Relaxed structures from a DFT study of the reaction SiH4(g) → SiH3* + H* (dissociative adsorption) at the two atoms of one dimer (bare Ge and bare Ge) on otherwise Cl-covered Ge(001)-2×1

They can include metastable forms and reference structures, such as a clean host or a free molecule. Learned potentials proposed many of the starting structures, and made any amorphous part.

A slab (Cl14Ge112H36Si), relaxed in r2SCAN+rVV10 with the first 64 atoms held:
163
Lattice="16.001 0 0 0 16.001 0 0 0 25" pbc="T T F"
H 2 0.829 6
H 6 0.829 6
H 10.001 0.829 6
H 14.001 0.829 6
H 2 3.171 6
H 6 3.171 6
H 10.001 3.171 6
H 14.001 3.171 6
H 2 4.829 6
H 6 4.829 6
H 10.001 4.829 6
H 14.001 4.829 6
H 2 7.171 6
H 6 7.171 6
H 10.001 7.171 6
H 14.001 7.171 6
H 2 8.83 6
H 6 8.83 6
H 10.001 8.83 6
H 14.001 8.83 6
H 2 11.172 6
H 6 11.172 6
H 10.001 11.172 6
H 14.001 11.172 6
H 2 12.83 6
H 6 12.83 6
H 10.001 12.83 6
H 14.001 12.83 6
H 2 15.172 6
H 6 15.172 6
H 10.001 15.172 6
H 14.001 15.172 6
Ge 2 2 7
Ge 6 2 7
Ge 10.001 2 7
Ge 14.001 2 7
Ge 2 6 7
Ge 6 6 7
Ge 10.001 6 7
Ge 14.001 6 7
Ge 2 10.001 7
Ge 6 10.001 7
Ge 10.001 10.001 7
Ge 14.001 10.001 7
Ge 2 14.001 7
Ge 6 14.001 7
Ge 10.001 14.001 7
Ge 14.001 14.001 7
Ge 0 2 8.414
Ge 4 2 8.414
Ge 8.001 2 8.414
Ge 12.001 2 8.414
Ge 0 6 8.414
Ge 4 6 8.414
Ge 8.001 6 8.414
Ge 12.001 6 8.414
Ge 0 10.001 8.414
Ge 4 10.001 8.414
Ge 8.001 10.001 8.414
Ge 12.001 10.001 8.414
Ge 0 14.001 8.414
Ge 4 14.001 8.414
Ge 8.001 14.001 8.414
Ge 12.001 14.001 8.414
Ge 4.03 0 9.825
Ge 7.977 0 9.825
Ge 12.025 0 9.826
Ge 15.972 0 9.823
Ge 4.03 4.001 9.824
Ge 7.982 4.001 9.825
Ge 12.027 3.998 9.822
Ge 15.962 4.003 9.828
Ge 4.024 8 9.818
Ge 7.981 8.001 9.814
Ge 12.036 8 9.817
Ge 15.963 8.001 9.82
Ge 4.03 12 9.824
Ge 7.982 12 9.825
Ge 12.027 12.003 9.822
Ge 15.963 11.998 9.828
Ge 1.994 8 11.148
Ge 10.007 8 11.143
Ge 2 0 11.16
Ge 9.999 0 11.172
Ge 1.997 3.996 11.155
Ge 10.007 4.001 11.168
Ge 1.997 12.004 11.155
Ge 10.008 11.998 11.169
Ge 6.004 0 11.312
Ge 14 0 11.311
Ge 6.006 3.999 11.308
Ge 13.989 4.012 11.322
Ge 6.002 8.001 11.286
Ge 14.002 8 11.315
Ge 6.007 12.002 11.308
Ge 13.99 11.989 11.322
Ge 1.999 2 12.538
Ge 10.002 2.003 12.548
Ge 1.988 6.002 12.527
Ge 10.044 6.013 12.524
Ge 1.988 9.998 12.528
Ge 10.042 9.987 12.526
Ge 1.999 14 12.538
Ge 10.002 13.998 12.547
Ge 6.025 6.013 12.747
Ge 6.025 9.989 12.748
Ge 6.012 2.002 12.77
Ge 13.991 2.001 12.765
Ge 13.939 6.011 12.787
Ge 13.939 9.99 12.787
Ge 6.012 14 12.77
Ge 13.991 13.999 12.765
Ge 8.125 6.034 14.04
Ge 8.124 9.968 14.044
Ge 0.084 1.998 14.077
Ge 3.917 1.998 14.075
Ge 8.093 2.01 14.101
Ge 11.912 2.015 14.094
Ge 0.061 5.986 14.057
Ge 3.923 5.984 14.052
Ge 0.061 10.015 14.058
Ge 3.923 10.019 14.053
Ge 0.084 14.003 14.078
Ge 3.917 14.004 14.075
Ge 8.092 13.992 14.1
Ge 11.912 13.986 14.093
Ge 11.875 6.177 14.152
Ge 11.875 9.824 14.151
Ge 3.192 8.001 15.232
Ge 0.739 0 15.335
Ge 3.261 0.001 15.332
Ge 8.75 0 15.345
Ge 11.274 0 15.34
Ge 0.734 4.002 15.329
Ge 3.256 4 15.323
Ge 8.773 4.04 15.3
Ge 11.298 4.071 15.285
Ge 0.679 8 15.304
Ge 8.95 8 15.261
Ge 11.299 11.931 15.284
Ge 0.734 11.999 15.33
Ge 3.256 12.003 15.323
Ge 8.774 11.963 15.3
Ge 11.475 8.001 15.875
H 6.128 6.736 16.252
H 6.135 9.278 16.275
H 8.035 7.998 16.673
Si 6.329 7.999 16.98
Cl 4.021 4.063 17.342
Cl 11.979 4.055 17.339
Cl 8.02 4.173 17.331
Cl 8.025 11.836 17.333
Cl 4.02 11.94 17.343
Cl 11.986 11.948 17.335
Cl 0.009 -0.001 17.359
Cl 4.009 0 17.352
Cl 8.021 -0.001 17.373
Cl 12.003 -0.001 17.365
Cl 0.019 4.013 17.36
Cl 0.033 7.999 17.361
Cl 3.888 8 17.4
Cl 0.021 11.986 17.362
H 6.576 7.985 18.431

A slab (Cl14Ge112H36Si), relaxed in r2SCAN+rVV10 with the first 64 atoms held:
163
Lattice="16.001 0 0 0 16.001 0 0 0 25" pbc="T T F"
H 2 0.829 6
H 6 0.829 6
H 10.001 0.829 6
H 14.001 0.829 6
H 2 3.171 6
H 6 3.171 6
H 10.001 3.171 6
H 14.001 3.171 6
H 2 4.829 6
H 6 4.829 6
H 10.001 4.829 6
H 14.001 4.829 6
H 2 7.171 6
H 6 7.171 6
H 10.001 7.171 6
H 14.001 7.171 6
H 2 8.83 6
H 6 8.83 6
H 10.001 8.83 6
H 14.001 8.83 6
H 2 11.172 6
H 6 11.172 6
H 10.001 11.172 6
H 14.001 11.172 6
H 2 12.83 6
H 6 12.83 6
H 10.001 12.83 6
H 14.001 12.83 6
H 2 15.172 6
H 6 15.172 6
H 10.001 15.172 6
H 14.001 15.172 6
Ge 2 2 7
Ge 6 2 7
Ge 10.001 2 7
Ge 14.001 2 7
Ge 2 6 7
Ge 6 6 7
Ge 10.001 6 7
Ge 14.001 6 7
Ge 2 10.001 7
Ge 6 10.001 7
Ge 10.001 10.001 7
Ge 14.001 10.001 7
Ge 2 14.001 7
Ge 6 14.001 7
Ge 10.001 14.001 7
Ge 14.001 14.001 7
Ge 0 2 8.414
Ge 4 2 8.414
Ge 8.001 2 8.414
Ge 12.001 2 8.414
Ge 0 6 8.414
Ge 4 6 8.414
Ge 8.001 6 8.414
Ge 12.001 6 8.414
Ge 0 10.001 8.414
Ge 4 10.001 8.414
Ge 8.001 10.001 8.414
Ge 12.001 10.001 8.414
Ge 0 14.001 8.414
Ge 4 14.001 8.414
Ge 8.001 14.001 8.414
Ge 12.001 14.001 8.414
Ge 4.029 0 9.824
Ge 7.978 0 9.825
Ge 12.03 0 9.824
Ge 15.974 0 9.822
Ge 4.027 4.001 9.823
Ge 7.978 4.001 9.825
Ge 12.027 4.001 9.827
Ge 15.963 4.002 9.827
Ge 4.023 8 9.819
Ge 7.977 8 9.815
Ge 12.036 7.999 9.82
Ge 15.968 8.001 9.82
Ge 4.027 12 9.822
Ge 7.979 12.001 9.824
Ge 12.031 12.001 9.824
Ge 15.966 11.999 9.827
Ge 10.004 7.999 11.145
Ge 2.001 -0.001 11.159
Ge 10.004 0.001 11.166
Ge 1.995 3.998 11.155
Ge 10.001 4.004 11.172
Ge 1.996 8 11.153
Ge 1.997 12.001 11.156
Ge 10.006 12.003 11.165
Ge 6.004 0 11.309
Ge 14.004 0 11.309
Ge 6.004 3.998 11.307
Ge 13.992 4.014 11.325
Ge 6.001 7.999 11.292
Ge 14.006 8 11.315
Ge 6.004 12.003 11.305
Ge 13.995 11.987 11.324
Ge 1.999 2 12.534
Ge 10.006 2 12.544
Ge 1.99 5.999 12.528
Ge 10.032 6.018 12.541
Ge 1.994 9.999 12.529
Ge 10.043 9.989 12.525
Ge 2.001 14 12.535
Ge 10.008 14.001 12.544
Ge 5.999 9.993 12.747
Ge 6.004 2 12.767
Ge 13.998 2.001 12.764
Ge 5.999 6.008 12.752
Ge 13.958 6.015 12.791
Ge 13.962 9.986 12.789
Ge 6.004 14 12.766
Ge 14 14 12.763
Ge 8.101 9.999 14.037
Ge 0.088 2 14.077
Ge 3.913 1.999 14.075
Ge 8.092 2.001 14.086
Ge 11.918 2.013 14.091
Ge 0.076 6.002 14.069
Ge 3.909 5.996 14.061
Ge 8.089 6.006 14.067
Ge 11.885 6.168 14.146
Ge 11.888 9.833 14.14
Ge 0.079 9.998 14.069
Ge 3.913 10.002 14.065
Ge 0.089 14 14.077
Ge 3.914 14.002 14.076
Ge 8.091 13.999 14.085
Ge 11.92 13.991 14.09
Ge 9.011 8.011 15.145
Ge 0.74 0 15.332
Ge 3.261 0.001 15.332
Ge 8.749 -0.001 15.339
Ge 11.272 0.001 15.34
Ge 0.738 4.005 15.326
Ge 3.259 4.001 15.324
Ge 8.784 4.011 15.306
Ge 11.306 4.067 15.286
Ge 0.741 8 15.326
Ge 3.266 7.997 15.31
Ge 11.308 11.934 15.279
Ge 0.739 11.995 15.327
Ge 3.261 11.999 15.324
Ge 8.789 11.983 15.289
Ge 11.493 8.004 15.853
H 7.95 8.088 16.683
Cl 4.008 4.012 17.345
Cl 8.036 4.079 17.338
Cl 11.979 4.059 17.343
Cl 4.075 7.981 17.322
Cl 8.041 11.867 17.325
Cl 11.967 11.931 17.341
Cl 4.014 11.978 17.345
Cl 0.008 0 17.355
Cl 4.001 0 17.354
Cl 0.009 4.002 17.352
Cl 15.998 8 17.351
Cl 0.01 11.998 17.353
Cl 8.011 15.99 17.363
Cl 11.996 15.999 17.368
Si 7.943 8.271 18.227
H 6.801 9.167 18.476
H 9.255 8.854 18.564
H 7.761 6.9 18.74
